Relaxed structures from a DFT study of hexamethyldisiloxane adsorbed on hydroxylated α-Al2O3(0001), with 15.3 bridging OH per nm²

They can include metastable forms and reference structures, such as a clean host or a free molecule. Learned potentials proposed many of the starting structures, and made any amorphous part.

A slab (Al49C6H39O85Si2), relaxed in r2SCAN+rVV10 with the first 35 atoms held:
181
Lattice="12.5758 0 0 -6.2879 10.891 0 0 0 31" pbc="T T F"
Al 0.001 0 5
Al 8.085 1.556 5
Al 3.594 3.112 5
Al -0.897 4.668 5
Al 7.187 6.224 5
Al 2.696 7.78 5
Al -1.796 9.335 5
O 11.002 0.59 5.137
O 1.299 1.069 5.137
O 3.871 1.453 5.137
O 6.511 2.146 5.137
O 9.383 2.625 5.137
O -0.621 3.009 5.137
O 2.019 3.702 5.137
O 4.892 4.181 5.137
O 7.464 4.565 5.137
O -2.472 5.258 5.137
O 0.401 5.737 5.137
O 2.972 6.121 5.137
O 5.612 6.814 5.137
O -4.091 7.293 5.137
O -1.519 7.677 5.137
O 1.121 8.369 5.137
O 3.994 8.848 5.137
O 6.565 9.233 5.137
O -3.37 9.925 5.137
O -0.498 10.404 5.137
O 2.074 10.789 5.137
Al 5.391 1.038 6.002
Al 0.899 2.594 6.002
Al 8.984 4.149 6.002
Al 4.492 5.705 6.002
Al 0.001 7.261 6.002
Al -4.49 8.817 6.002
Al 3.594 10.373 6.002
Al 2.696 0.519 6.281
Al 10.78 2.075 6.28
Al 6.289 3.631 6.281
Al 1.797 5.187 6.281
Al -2.694 6.743 6.281
Al 5.39 8.299 6.281
Al 0.899 9.854 6.281
O 4.275 0.065 7.281
O 6.789 0.559 7.278
O 9.597 0.933 7.279
O -0.216 1.621 7.28
O 2.298 2.115 7.277
O 5.107 2.489 7.278
O 7.868 3.177 7.281
O 10.382 3.671 7.277
O 0.615 4.045 7.278
O 3.377 4.733 7.28
O 5.891 5.228 7.278
O 8.699 5.601 7.279
O -1.115 6.289 7.281
O 1.399 6.783 7.278
O 4.208 7.157 7.279
O 6.97 7.845 7.281
O -3.092 8.339 7.279
O -0.283 8.712 7.279
O 2.479 9.4 7.281
O 4.992 9.894 7.278
O -4.774 10.268 7.279
Al 3.595 3.111 8.148
Al -0.898 4.666 8.15
Al -6.287 10.89 8.15
Al 8.086 1.555 8.152
Al 7.187 6.223 8.151
Al 2.696 7.777 8.152
Al -1.795 9.334 8.152
Al 5.388 1.038 8.612
Al 0.897 2.594 8.61
Al 8.979 4.151 8.611
Al 4.489 5.707 8.611
Al -0.002 7.261 8.611
Al -4.493 8.819 8.612
Al 3.59 10.373 8.611
O 8.361 0.121 9.464
O 11.185 0.478 9.466
O 1.114 0.965 9.465
O 3.869 1.676 9.462
O 6.694 2.034 9.469
O 9.196 2.521 9.465
O -0.623 3.233 9.461
O 2.202 3.589 9.468
O 4.708 4.075 9.462
O 7.462 4.79 9.464
O -2.289 5.144 9.468
O 0.215 5.63 9.466
O 2.97 6.345 9.462
O 5.796 6.702 9.469
O 8.298 7.189 9.466
O -1.521 7.901 9.463
O 1.304 8.257 9.47
O 3.808 8.745 9.467
O 6.564 9.457 9.464
O -3.187 9.813 9.471
O -0.684 10.3 9.467
Al 2.696 0.518 10.39
Al 10.777 2.074 10.381
Al 6.291 3.63 10.39
Al 1.797 5.185 10.391
Al -2.695 6.741 10.385
Al 5.392 8.299 10.389
Al 0.9 9.853 10.389
Al 12.555 0.022 10.719
Al 8.062 1.577 10.724
Al 3.576 3.13 10.714
Al -0.915 4.684 10.719
Al 7.163 6.244 10.722
Al 2.674 7.8 10.724
Al -1.819 9.357 10.724
O 6.939 0.443 11.612
O 9.606 1.103 11.569
O -0.419 1.553 11.612
O 2.451 2.005 11.611
H 0.326 2.179 11.609
O 5.113 2.658 11.569
O 7.663 3.098 11.629
O -2.04 3.556 11.613
O 0.621 4.217 11.58
O 3.18 4.661 11.608
O 6.038 5.112 11.609
H 3.934 5.276 11.629
O 8.704 5.771 11.572
O -1.316 6.214 11.614
O 1.553 6.665 11.611
H -0.565 6.832 11.617
O 4.217 7.325 11.569
O 6.764 7.766 11.629
O -2.941 8.223 11.613
O -0.277 8.88 11.57
O 2.272 9.321 11.629
O 5.143 9.784 11.612
O -4.77 10.442 11.573
O -2.219 10.878 11.63
H 4.822 0.602 11.652
H 8.415 3.714 11.657
H 7.518 8.38 11.652
H 3.026 9.935 11.653
H 7.333 0.157 12.439
H 2.846 1.716 12.438
H -1.636 3.26 12.433
H 6.423 4.829 12.442
H 1.938 6.365 12.438
H -2.544 7.936 12.439
H 5.541 9.501 12.439
H 9.77 1.37 12.473
H 5.266 2.916 12.478
H 0.753 4.444 12.504
H 8.846 6.039 12.48
H 4.381 7.579 12.476
H -0.113 9.14 12.476
H -4.614 10.708 12.479
H 0.714 1.664 13.728
H 3.275 3.809 13.666
H -2.077 5.188 13.658
H 0.222 7.232 13.655
C 3.332 3.557 14.729
C -2.107 5.205 14.749
C 0.156 7.261 14.745
C 0.941 1.623 14.796
H 3.978 2.682 14.857
O 0.64 4.46 14.943
H 1.647 0.805 14.974
H -0.542 8.059 15.022
H 10.116 4.234 15.107
H -2.843 5.955 15.06
H 1.139 7.533 15.138
H 3.809 4.397 15.242
H 0.013 1.369 15.315
Si 1.635 3.235 15.426
Si -0.423 5.625 15.425
C 1.747 3.153 17.29
C -0.505 5.731 17.288
H 2.43 2.347 17.572
H -1.203 6.522 17.574
H 2.137 4.077 17.719
H -0.861 4.803 17.74
H 0.463 5.97 17.732
H 0.783 2.945 17.758

A slab (Al49C6H39O85Si2), relaxed in r2SCAN+rVV10 with the first 35 atoms held:
181
Lattice="12.5758 0 0 -6.2879 10.891 0 0 0 31" pbc="T T F"
Al 0.001 0 5
Al 8.085 1.556 5
Al 3.594 3.112 5
Al -0.897 4.668 5
Al 7.187 6.224 5
Al 2.696 7.78 5
Al -1.796 9.335 5
O 11.002 0.59 5.137
O 1.299 1.069 5.137
O 3.871 1.453 5.137
O 6.511 2.146 5.137
O 9.383 2.625 5.137
O -0.621 3.009 5.137
O 2.019 3.702 5.137
O 4.892 4.181 5.137
O 7.464 4.565 5.137
O -2.472 5.258 5.137
O 0.401 5.737 5.137
O 2.972 6.121 5.137
O 5.612 6.814 5.137
O -4.091 7.293 5.137
O -1.519 7.677 5.137
O 1.121 8.369 5.137
O 3.994 8.848 5.137
O 6.565 9.233 5.137
O -3.37 9.925 5.137
O -0.498 10.404 5.137
O 2.074 10.789 5.137
Al 5.391 1.038 6.002
Al 0.899 2.594 6.002
Al 8.984 4.149 6.002
Al 4.492 5.705 6.002
Al 0.001 7.261 6.002
Al -4.49 8.817 6.002
Al 3.594 10.373 6.002
Al 2.696 0.519 6.281
Al 10.78 2.075 6.281
Al 6.289 3.631 6.281
Al 1.797 5.187 6.281
Al -2.694 6.742 6.28
Al 5.391 8.299 6.281
Al 0.899 9.854 6.281
O 4.275 0.065 7.281
O 6.788 0.559 7.278
O 9.598 0.933 7.279
O -0.216 1.621 7.281
O 2.297 2.115 7.279
O 5.107 2.489 7.279
O 7.868 3.176 7.282
O 10.382 3.67 7.277
O 0.615 4.045 7.279
O 3.377 4.732 7.281
O 5.89 5.226 7.279
O 8.699 5.6 7.279
O -1.114 6.288 7.28
O 1.399 6.782 7.277
O 4.208 7.156 7.278
O 6.97 7.845 7.281
O -3.093 8.338 7.277
O -0.283 8.712 7.278
O 2.478 9.4 7.28
O 4.992 9.895 7.278
O -4.775 10.268 7.279
Al -0.897 4.666 8.15
Al 2.697 7.778 8.148
Al -1.796 9.333 8.15
Al 0.001 -0.001 8.151
Al 8.086 1.553 8.153
Al 3.595 3.11 8.152
Al 7.187 6.222 8.152
Al 5.388 1.038 8.612
Al 0.896 2.595 8.612
Al 8.979 4.149 8.611
Al 4.489 5.705 8.612
Al -0.001 7.261 8.61
Al -4.495 8.818 8.611
Al 3.59 10.373 8.612
O 8.36 0.121 9.463
O 11.185 0.478 9.469
O 1.112 0.965 9.466
O 3.868 1.676 9.464
O 6.694 2.033 9.47
O 9.197 2.52 9.468
O -0.623 3.233 9.464
O 2.202 3.589 9.471
O 4.705 4.076 9.467
O 7.462 4.788 9.465
O -2.289 5.145 9.465
O 0.215 5.631 9.465
O 2.97 6.343 9.462
O 5.796 6.701 9.469
O 8.297 7.188 9.465
O -1.521 7.9 9.46
O 1.303 8.256 9.468
O 3.809 8.742 9.462
O 6.563 9.456 9.465
O -3.188 9.811 9.469
O -0.683 10.297 9.467
Al 2.694 0.517 10.386
Al 10.781 2.075 10.389
Al 6.29 3.629 10.389
Al 1.798 5.185 10.39
Al -2.697 6.741 10.38
Al 5.392 8.296 10.39
Al 0.898 9.852 10.392
Al 12.553 0.02 10.722
Al 8.063 1.575 10.725
Al 3.571 3.132 10.725
Al -0.919 4.688 10.719
Al 7.163 6.243 10.724
Al 2.677 7.797 10.714
Al -1.814 9.351 10.72
O 6.941 0.441 11.613
H 4.824 0.606 11.617
O 9.606 1.101 11.569
O -0.422 1.542 11.629
O 2.449 1.998 11.614
O 5.113 2.655 11.569
O 7.662 3.097 11.63
O -2.043 3.56 11.612
O 0.619 4.217 11.573
O 3.171 4.654 11.631
O 6.039 5.11 11.611
O 8.707 5.769 11.568
O -1.317 6.219 11.611
O 1.552 6.671 11.611
H -0.572 6.846 11.607
O 4.214 7.324 11.568
O 6.764 7.765 11.629
O -2.939 8.221 11.611
O -0.278 8.883 11.58
O 2.281 9.326 11.61
O 5.139 9.779 11.61
H 3.034 9.941 11.632
O -4.771 10.438 11.573
O -2.215 10.88 11.615
H 0.331 2.157 11.652
H 8.414 3.712 11.653
H 3.924 5.269 11.652
H 7.515 8.38 11.658
H 7.324 0.142 12.441
H 2.849 1.711 12.439
H -1.648 3.277 12.439
H 6.432 4.824 12.439
H 1.947 6.382 12.438
H -2.535 7.925 12.43
H 5.524 9.494 12.442
H 9.772 1.353 12.476
H 5.279 2.909 12.477
H 0.777 4.482 12.479
H 8.869 6.038 12.472
H 4.369 7.577 12.478
H -0.141 9.11 12.504
H -4.631 10.713 12.48
H 5.56 0.979 13.674
H -0.227 6.321 13.726
H 2.375 8.424 13.66
H -2.981 9.784 13.658
C 2.437 8.138 14.714
C 5.46 1.015 14.76
C -0.012 6.283 14.797
H 3.045 7.232 14.806
C -2.999 9.755 14.75
H 4.712 1.774 15.008
H 0.662 5.442 14.988
O -0.214 9.135 14.951
H -3.291 8.75 15.07
H -3.774 10.446 15.097
H 6.415 1.343 15.179
H 2.958 8.941 15.243
H -0.954 6.065 15.308
Si 0.737 7.871 15.424
Si -1.336 10.244 15.433
C 0.858 7.78 17.287
C -1.431 10.335 17.296
H 4.145 0.222 17.584
H 1.534 6.966 17.562
H 1.261 8.699 17.718
H -1.774 9.398 17.74
H -0.469 10.586 17.747
H -0.105 7.58 17.76

A slab (Al49C6H39O85Si2), relaxed in r2SCAN+rVV10 with the first 35 atoms held:
181
Lattice="12.5758 0 0 -6.2879 10.891 0 0 0 31" pbc="T T F"
Al 0.001 0 5
Al 8.085 1.556 5
Al 3.594 3.112 5
Al -0.897 4.668 5
Al 7.187 6.224 5
Al 2.696 7.78 5
Al -1.796 9.335 5
O 11.002 0.59 5.137
O 1.299 1.069 5.137
O 3.871 1.453 5.137
O 6.511 2.146 5.137
O 9.383 2.625 5.137
O -0.621 3.009 5.137
O 2.019 3.702 5.137
O 4.892 4.181 5.137
O 7.464 4.565 5.137
O -2.472 5.258 5.137
O 0.401 5.737 5.137
O 2.972 6.121 5.137
O 5.612 6.814 5.137
O -4.091 7.293 5.137
O -1.519 7.677 5.137
O 1.121 8.369 5.137
O 3.994 8.848 5.137
O 6.565 9.233 5.137
O -3.37 9.925 5.137
O -0.498 10.404 5.137
O 2.074 10.789 5.137
Al 5.391 1.038 6.002
Al 0.899 2.594 6.002
Al 8.984 4.149 6.002
Al 4.492 5.705 6.002
Al 0.001 7.261 6.002
Al -4.49 8.817 6.002
Al 3.594 10.373 6.002
Al 2.696 0.519 6.28
Al 10.78 2.075 6.281
Al 6.289 3.631 6.281
Al 1.797 5.187 6.281
Al -2.694 6.743 6.281
Al 5.39 8.299 6.28
Al 0.899 9.854 6.281
O 4.275 0.066 7.281
O 6.789 0.56 7.278
O 9.598 0.933 7.279
O -0.216 1.622 7.28
O 2.297 2.116 7.278
O 5.107 2.489 7.279
O 7.868 3.177 7.281
O 10.382 3.671 7.278
O 0.615 4.045 7.279
O 3.377 4.733 7.281
O 5.891 5.226 7.278
O 8.699 5.6 7.278
O -1.115 6.289 7.281
O 1.399 6.783 7.278
O 4.207 7.156 7.278
O 6.97 7.845 7.28
O -3.092 8.339 7.278
O -0.284 8.711 7.279
O 2.478 9.4 7.281
O 4.992 9.895 7.278
O -4.775 10.268 7.278
Al 7.188 6.223 8.149
Al 0.002 -0.001 8.15
Al 8.086 1.555 8.152
Al 3.595 3.11 8.152
Al -0.897 4.667 8.15
Al 2.696 7.778 8.151
Al -1.795 9.335 8.151
Al 5.388 1.038 8.612
Al 0.897 2.595 8.611
Al 8.981 4.15 8.612
Al 4.489 5.705 8.611
Al -0.003 7.262 8.612
Al -4.493 8.817 8.61
Al 3.59 10.374 8.611
O 8.36 0.121 9.464
O 11.185 0.479 9.467
O 1.112 0.966 9.466
O 3.868 1.678 9.463
O 6.694 2.034 9.47
O 9.196 2.52 9.466
O -0.622 3.233 9.462
O 2.202 3.59 9.47
O 4.706 4.076 9.467
O 7.463 4.788 9.466
O -2.292 5.146 9.472
O 0.215 5.632 9.465
O 2.971 6.345 9.464
O 5.795 6.701 9.464
O 8.3 7.187 9.464
O -1.523 7.899 9.467
O 1.304 8.257 9.469
O 3.807 8.744 9.465
O 6.564 9.458 9.462
O -3.189 9.813 9.467
O -0.682 10.297 9.463
Al 2.696 0.518 10.386
Al 10.78 2.074 10.386
Al 6.289 3.629 10.39
Al 1.799 5.186 10.389
Al -2.697 6.742 10.399
Al 5.39 8.298 10.383
Al 0.901 9.853 10.388
Al 12.553 0.022 10.721
Al 8.063 1.577 10.724
Al 3.571 3.132 10.725
Al -0.919 4.687 10.717
Al 7.163 6.24 10.715
Al 2.675 7.8 10.723
Al -1.817 9.351 10.72
O 6.938 0.443 11.611
H 4.829 0.607 11.635
O 9.604 1.101 11.569
O -0.423 1.543 11.629
O 2.447 1.998 11.612
O 5.113 2.655 11.569
O 7.661 3.098 11.631
O -2.045 3.555 11.603
O 0.619 4.214 11.572
O 3.17 4.653 11.631
O 6.04 5.114 11.612
O 8.697 5.782 11.59
O -1.319 6.211 11.619
O 1.551 6.667 11.609
H -0.575 6.838 11.624
O 4.218 7.325 11.57
O 6.772 7.773 11.605
O -2.947 8.232 11.614
H 7.526 8.388 11.603
O -0.277 8.879 11.571
O 2.273 9.321 11.629
O 5.141 9.78 11.609
O -4.772 10.441 11.575
O -2.21 10.881 11.608
H 0.328 2.159 11.651
H 8.414 3.711 11.663
H 3.923 5.268 11.654
H 3.027 9.935 11.651
H 7.333 0.154 12.437
H 2.83 1.72 12.448
H -1.662 3.267 12.435
H 6.442 4.829 12.436
H 1.94 6.39 12.442
H 5.525 9.504 12.445
H 9.771 1.36 12.475
H 5.28 2.908 12.476
H 0.779 4.482 12.477
H 8.817 6.11 12.483
H 4.38 7.59 12.475
H -2.624 7.992 12.488
H -0.125 9.14 12.479
H -4.639 10.725 12.48
H -2.173 5.056 13.636
H 0.064 7.145 13.709
H -2.897 10.504 13.697
H 7.118 8.324 13.788
C -2.167 4.997 14.727
C 0.064 7.089 14.8
C -3.151 10.585 14.758
H 2.37 0.468 14.881
C 7.131 8.542 14.859
H -1.485 4.193 15.02
O -2.699 7.779 14.976
H 9.407 4.72 15.067
H 0.811 6.345 15.096
H 6.44 9.368 15.055
H 0.393 8.055 15.194
H 4.034 0.044 15.277
Si -1.62 6.624 15.447
H 6.742 7.66 15.376
Si -3.736 8.964 15.466
C -1.552 6.494 17.31
C -3.772 9.101 17.329
H -0.84 5.713 17.592
H -4.462 9.899 17.616
H -2.52 6.224 17.738
H -2.794 9.351 17.744
H -1.225 7.422 17.781
H -4.116 8.182 17.809

A slab (Al49C6H39O85Si2), relaxed in r2SCAN+rVV10 with the first 35 atoms held:
181
Lattice="12.5758 0 0 -6.2879 10.891 0 0 0 31" pbc="T T F"
Al 0.001 0 5
Al 8.085 1.556 5
Al 3.594 3.112 5
Al -0.897 4.668 5
Al 7.187 6.224 5
Al 2.696 7.78 5
Al -1.796 9.335 5
O 11.002 0.59 5.137
O 1.299 1.069 5.137
O 3.871 1.453 5.137
O 6.511 2.146 5.137
O 9.383 2.625 5.137
O -0.621 3.009 5.137
O 2.019 3.702 5.137
O 4.892 4.181 5.137
O 7.464 4.565 5.137
O -2.472 5.258 5.137
O 0.401 5.737 5.137
O 2.972 6.121 5.137
O 5.612 6.814 5.137
O -4.091 7.293 5.137
O -1.519 7.677 5.137
O 1.121 8.369 5.137
O 3.994 8.848 5.137
O 6.565 9.233 5.137
O -3.37 9.925 5.137
O -0.498 10.404 5.137
O 2.074 10.789 5.137
Al 5.391 1.038 6.002
Al 0.899 2.594 6.002
Al 8.984 4.149 6.002
Al 4.492 5.705 6.002
Al 0.001 7.261 6.002
Al -4.49 8.817 6.002
Al 3.594 10.373 6.002
Al 2.696 0.519 6.281
Al 10.78 2.075 6.281
Al 6.289 3.631 6.281
Al 1.797 5.187 6.281
Al -2.694 6.743 6.281
Al 5.39 8.298 6.281
Al 0.899 9.854 6.281
O 4.275 0.066 7.281
O 6.789 0.559 7.278
O 9.598 0.933 7.279
O -0.217 1.621 7.281
O 2.297 2.115 7.278
O 5.106 2.489 7.279
O 7.868 3.178 7.28
O 10.382 3.671 7.278
O 0.615 4.045 7.279
O 3.377 4.733 7.28
O 5.891 5.226 7.278
O 8.699 5.601 7.279
O -1.114 6.289 7.281
O 1.399 6.783 7.278
O 4.208 7.156 7.279
O 6.97 7.844 7.281
O -3.092 8.338 7.278
O -0.283 8.712 7.279
O 2.478 9.401 7.28
O 4.992 9.895 7.278
O -4.775 10.268 7.279
Al 8.086 1.556 8.149
Al 3.594 3.11 8.152
Al -0.897 4.666 8.151
Al 7.187 6.222 8.151
Al 2.696 7.778 8.15
Al -1.795 9.334 8.152
Al -6.286 10.889 8.151
Al 5.387 1.038 8.612
Al 0.895 2.594 8.612
Al 8.981 4.15 8.611
Al 4.488 5.706 8.612
Al -0.002 7.262 8.612
Al -4.493 8.818 8.611
Al 3.59 10.374 8.611
O 8.36 0.121 9.464
O 11.184 0.477 9.472
O 1.111 0.963 9.465
O 3.869 1.677 9.464
O 6.694 2.037 9.466
O 9.196 2.521 9.464
O -0.623 3.232 9.464
O 2.202 3.589 9.469
O 4.705 4.077 9.467
O 7.463 4.788 9.466
O -2.289 5.147 9.466
O 0.214 5.632 9.467
O 2.967 6.343 9.461
O 5.797 6.7 9.467
O 8.298 7.189 9.468
O -1.52 7.9 9.465
O 1.304 8.258 9.469
O 3.806 8.744 9.464
O 6.561 9.454 9.461
O -3.185 9.812 9.467
O -0.685 10.298 9.464
Al 2.696 0.517 10.387
Al 10.78 2.074 10.389
Al 6.288 3.629 10.387
Al 1.797 5.185 10.389
Al -2.693 6.741 10.386
Al 5.388 8.295 10.384
Al 0.899 9.853 10.389
Al 12.555 0.016 10.721
Al 8.061 1.574 10.717
Al 3.569 3.132 10.723
Al -0.92 4.688 10.721
Al 7.165 6.244 10.723
Al 2.673 7.799 10.72
Al -1.818 9.356 10.723
O 6.926 0.446 11.593
H 4.825 0.6 11.647
O 9.601 1.105 11.574
O -0.42 1.537 11.632
O 2.443 1.999 11.609
O 5.111 2.659 11.571
O 7.664 3.095 11.634
O -2.05 3.557 11.6
H 8.418 3.709 11.646
O 0.62 4.211 11.568
O 3.17 4.654 11.629
O 6.043 5.11 11.615
H 3.92 5.272 11.648
O 8.705 5.768 11.572
O -1.321 6.208 11.63
O 1.549 6.669 11.612
O 4.216 7.317 11.555
O 6.765 7.766 11.633
O -2.94 8.222 11.616
H 7.518 8.381 11.643
O -0.276 8.879 11.571
O 2.277 9.323 11.629
O 5.144 9.774 11.614
H 3.026 9.943 11.636
O -4.763 10.43 11.556
O -2.218 10.878 11.628
H 0.334 2.152 11.652
H -0.566 6.821 11.651
H 2.83 1.708 12.439
H -1.68 3.298 12.447
H 6.452 4.819 12.434
H 1.945 6.386 12.44
H -2.528 7.933 12.434
H 5.553 9.464 12.426
H 7.276 0.199 12.452
H 9.729 1.416 12.47
H 5.265 2.933 12.475
H 0.784 4.463 12.476
H 8.869 6.049 12.472
H 4.37 7.56 12.467
H -0.105 9.139 12.476
H -4.597 10.654 12.472
H 0.009 0.029 13.929
H 3.793 8.899 13.932
H 2.431 10.851 13.923
H 11.275 1.953 13.964
H 7.811 1.456 14.221
H -5.321 9.475 14.305
H 4.905 7.604 14.446
H 10.212 3.286 14.481
C 8.335 0.624 14.704
C -5.899 10.295 14.743
C 10.802 2.432 14.828
C 4.265 8.421 14.796
H 1.071 0.017 15.338
H 7.607 0.056 15.289
H 3.468 7.981 15.401
H -0.97 2.821 15.46
Si 9.723 1.247 15.789
Si 5.283 9.629 15.794
O 4.337 10.868 16.306
H 8.409 2.951 17.009
H 6.602 7.94 17.034
C 9.032 2.099 17.291
C 5.959 8.781 17.306
H 8.418 1.416 17.882
H 9.833 2.469 17.936
H 5.15 8.395 17.93
H 6.549 9.47 17.914
